Relaxed surfaces of ZnAl3 (Pm-3m)

Miller indices refer to the conventional cell with roughly a = 4.0 Å. A slab's termination, or an adsorbate's site, needn't be the most stable one. Unless it was free, the lattice is the bulk crystal's, which may come from another functional.

A (111) slab (21 Al and 7 Zn atoms), relaxed in r2SCAN:
28
Lattice="5.6192 0 0 2.8096 4.8664 0 0 0 27.7042" pbc="T T F"
Al 4.219 2.436 6.926
Al 7.019 2.436 6.926
Al 5.619 4.861 6.926
Zn 0 0 6.952
Al 1.405 0.811 9.244
Al 4.215 0.811 9.244
Al 2.81 3.244 9.244
Zn 5.619 3.244 9.25
Zn 2.81 1.622 11.527
Al 5.619 1.623 11.538
Al 4.216 4.055 11.538
Al 7.023 4.055 11.538
Zn 0 0 13.852
Al 2.81 0 13.852
Al 1.405 2.433 13.852
Al 4.214 2.433 13.852
Al 1.406 0.812 16.166
Al 4.213 0.812 16.166
Al 2.81 3.243 16.166
Zn 5.619 3.244 16.177
Zn 2.81 1.622 18.454
Al 5.619 1.622 18.46
Al 4.214 4.055 18.46
Al 7.024 4.055 18.46
Zn 0 0 20.753
Al 2.81 0.006 20.778
Al 1.41 2.43 20.778
Al 4.209 2.43 20.778

A (100) slab (12 Al and 4 Zn atoms), relaxed in r2SCAN with the first 8 atoms held:
16
Lattice="3.9734 0 0 0 3.9734 0 0 0 27.8468" pbc="T T F"
Zn 0 0 10.943
Al 1.987 1.987 10.943
Al 1.987 0 12.93
Al 0 1.987 12.93
Zn 0 0 14.917
Al 1.987 1.987 14.917
Al 1.987 0 16.903
Al 0 1.987 16.903
Al 1.987 1.987 6.907
Zn 0 0 6.983
Al 1.987 0 8.929
Al 0 1.987 8.929
Zn 0 0 18.89
Al 1.987 1.987 18.915
Al 1.987 0 20.934
Al 0 1.987 20.934

A (110) slab (18 Al and 6 Zn atoms), relaxed in r2SCAN with the first 12 atoms held:
24
Lattice="3.9734 0 0 0 5.6192 0 0 0 29.3928" pbc="T T F"
Al 1.987 1.405 11.184
Al 1.987 4.214 11.184
Zn 0 0 12.589
Al 0 2.81 12.589
Al 1.987 1.405 13.994
Al 1.987 4.214 13.994
Al 0 0 15.399
Zn 0 2.81 15.399
Al 1.987 1.405 16.804
Al 1.987 4.214 16.804
Zn 0 0 18.208
Al 0 2.81 18.208
Al 0 2.81 7.065
Zn 0 0 7.156
Al 1.987 1.404 8.344
Al 1.987 4.216 8.344
Al 0 0 9.843
Zn 0 2.81 9.816
Al 1.987 1.407 19.583
Al 1.987 4.212 19.583
Al 0 0 21.022
Zn 0 2.81 21.041
Al 1.987 1.414 22.339
Al 1.987 4.205 22.339

A (221) slab (48 Al and 16 Zn atoms), relaxed in r2SCAN:
64
Lattice="5.6192 0 0 0 16.8576 0 0 0 24.5357" pbc="T T F"
Al 1.415 1.196 7.036
Al 4.205 1.196 7.036
Al 2.81 7.384 7.639
Zn 0 7.34 7.754
Al 0 15.826 7.782
Zn 2.81 15.793 7.766
Al 1.413 5.117 8.313
Al 4.207 5.117 8.313
Al 1.401 13.562 8.363
Al 4.218 13.562 8.363
Al 0 2.798 8.841
Zn 2.81 2.834 8.817
Zn 0 11.318 8.964
Al 2.81 11.286 8.966
Al 1.4 8.959 9.443
Al 4.219 8.959 9.443
Al 1.409 0.489 9.715
Al 4.21 0.489 9.715
Al 0 6.526 10.327
Zn 2.81 6.582 10.281
Zn 0 15.043 10.396
Al 2.81 15.014 10.39
Al 1.411 4.201 10.94
Al 4.208 4.201 10.94
Al 1.398 12.695 10.986
Al 4.221 12.695 10.986
Zn 0 1.919 11.545
Al 0 10.32 11.531
Al 2.81 1.893 11.625
Zn 2.81 10.352 11.561
Al 1.411 7.985 12.147
Al 4.208 7.985 12.147
Al 1.411 16.365 12.389
Al 4.208 16.365 12.389
Al 2.81 5.599 12.911
Zn 0 5.573 12.99
Al 0 14.03 13.005
Zn 2.81 13.998 12.974
Al 1.398 11.655 13.549
Al 4.221 11.655 13.549
Al 1.411 3.291 13.596
Al 4.208 3.291 13.596
Zn 0 9.307 14.139
Al 2.81 9.336 14.146
Al 0 0.966 14.209
Zn 2.81 0.911 14.255
Al 1.409 7.004 14.821
Al 4.21 7.004 14.821
Al 1.4 15.391 15.092
Al 4.219 15.391 15.092
Zn 0 13.032 15.572
Al 2.81 13.063 15.569
Al 0 4.694 15.695
Zn 2.81 4.658 15.719
Al 1.413 2.375 16.222
Al 4.207 2.375 16.222
Al 1.401 10.788 16.173
Al 4.218 10.788 16.173
Zn 0 0.152 16.781
Al 0 8.523 16.753
Zn 2.81 8.557 16.769
Al 2.81 0.108 16.896
Al 1.415 6.296 17.5
Al 4.205 6.296 17.5

A (211) slab (21 Al and 7 Zn atoms), relaxed in r2SCAN with the first 12 atoms held:
28
Lattice="5.6192 0 0 0 6.8821 0 0 0 24.4838" pbc="T T F"
Al 1.405 2.294 10.214
Al 4.214 2.294 10.214
Zn 0 4.588 11.025
Al 2.81 4.588 11.025
Al 1.405 0 11.836
Al 4.214 0 11.836
Al 0 2.294 12.647
Zn 2.81 2.294 12.647
Al 1.405 4.588 13.458
Al 4.214 4.588 13.458
Zn 0 0 14.27
Al 2.81 0 14.27
Al 1.403 0 6.997
Al 4.216 0 6.997
Zn 0 2.231 7.82
Al 2.81 2.232 7.793
Al 1.403 4.54 8.476
Al 4.216 4.54 8.476
Al 0 6.844 9.44
Zn 2.81 6.855 9.456
Al 1.416 2.32 15.039
Al 4.203 2.32 15.039
Al 0 4.59 16.032
Zn 2.81 4.637 16.003
Al 1.407 0.023 16.696
Al 4.212 0.023 16.696
Zn 0 2.227 17.387
Al 2.81 2.334 17.47

A (311) slab (27 Al and 9 Zn atoms), relaxed in r2SCAN:
36
Lattice="5.6192 0 0 2.8096 9.3184 0 0 0 23.5241" pbc="T T F"
Al 1.411 4.514 7.01
Al 4.201 4.509 7.01
Al 5.62 9.074 7.034
Zn 2.811 9.196 7.138
Al 2.811 6.677 8.047
Al 1.417 1.978 8.07
Al 4.204 1.976 8.071
Zn 5.619 6.588 8.104
Zn 2.807 4.138 9.416
Al 5.616 4.1 9.388
Al 4.225 8.768 9.414
Al 7.014 8.769 9.415
Zn 5.62 1.628 10.533
Al 2.809 1.657 10.535
Al 4.209 6.275 10.533
Al 7.028 6.275 10.532
Al 1.405 3.812 11.762
Al 4.214 3.812 11.762
Al 2.81 8.471 11.762
Zn 5.619 8.471 11.762
Al 1.4 1.349 12.992
Al 4.219 1.349 12.991
Zn 2.809 5.996 12.991
Al 5.62 5.967 12.99
Al 2.813 3.524 14.136
Zn 5.621 3.486 14.108
Al 4.224 8.174 14.109
Al 7.013 8.174 14.11
Zn 2.81 1.036 15.42
Al 5.618 0.947 15.477
Al 4.224 5.648 15.453
Al 7.012 5.646 15.454
Zn 2.808 7.747 16.386
Al 1.398 3.11 16.514
Al 4.227 3.115 16.514
Al 5.618 7.869 16.49

A (210) slab (42 Al and 14 Zn atoms), relaxed in r2SCAN:
56
Lattice="7.9467 0 0 0 8.8847 0 0 0 26.3786" pbc="T T F"
Al 0.021 2.619 7.127
Al 1.976 6.93 7.085
Al 1.861 0.735 7.823
Al 6.082 0.838 7.878
Zn 0.083 5.161 7.89
Zn 3.9 5.335 7.973
Al 5.814 3.511 8.6
Al 4.039 7.961 8.635
Al 2.108 3.447 8.695
Al 7.897 7.825 8.699
Zn 3.972 1.679 9.464
Al 5.96 6.124 9.529
Zn 0.016 1.671 9.731
Al 1.969 6.137 9.743
Al 7.929 4.32 10.472
Al 2 8.825 10.488
Al 5.966 8.817 10.527
Al 3.975 4.388 10.568
Al 5.954 2.626 11.344
Al 1.986 2.622 11.415
Zn 0.013 7.094 11.433
Zn 3.965 7.105 11.38
Al 5.98 5.332 12.248
Al 0.006 0.872 12.338
Al 3.969 0.886 12.259
Al 1.966 5.295 12.357
Zn 0.002 3.553 13.194
Zn 3.976 3.555 13.185
Al 1.985 8.001 13.194
Al 5.959 7.992 13.185
Al 5.94 1.813 14.022
Al 3.98 6.236 14.041
Al 2.006 1.776 14.131
Al 7.942 6.222 14.12
Zn 3.986 0.014 14.946
Zn 7.939 0.002 14.999
Al 1.98 4.482 15.034
Al 5.959 4.485 14.963
Al 0.001 2.719 15.811
Al 3.956 2.787 15.907
Al 1.992 7.175 15.852
Al 5.973 7.167 15.891
Al 5.943 0.971 16.636
Zn 3.99 5.437 16.647
Al 1.986 0.983 16.85
Zn 7.946 5.429 16.915
Al 6.081 3.661 17.684
Al 0.065 8.032 17.743
Al 3.924 8.167 17.68
Al 1.841 3.597 17.778
Zn 7.873 1.772 18.405
Zn 4.056 1.946 18.489
Al 2.109 6.27 18.501
Al 5.834 6.373 18.556
Al 5.949 0.178 19.293
Al 3.995 4.489 19.252
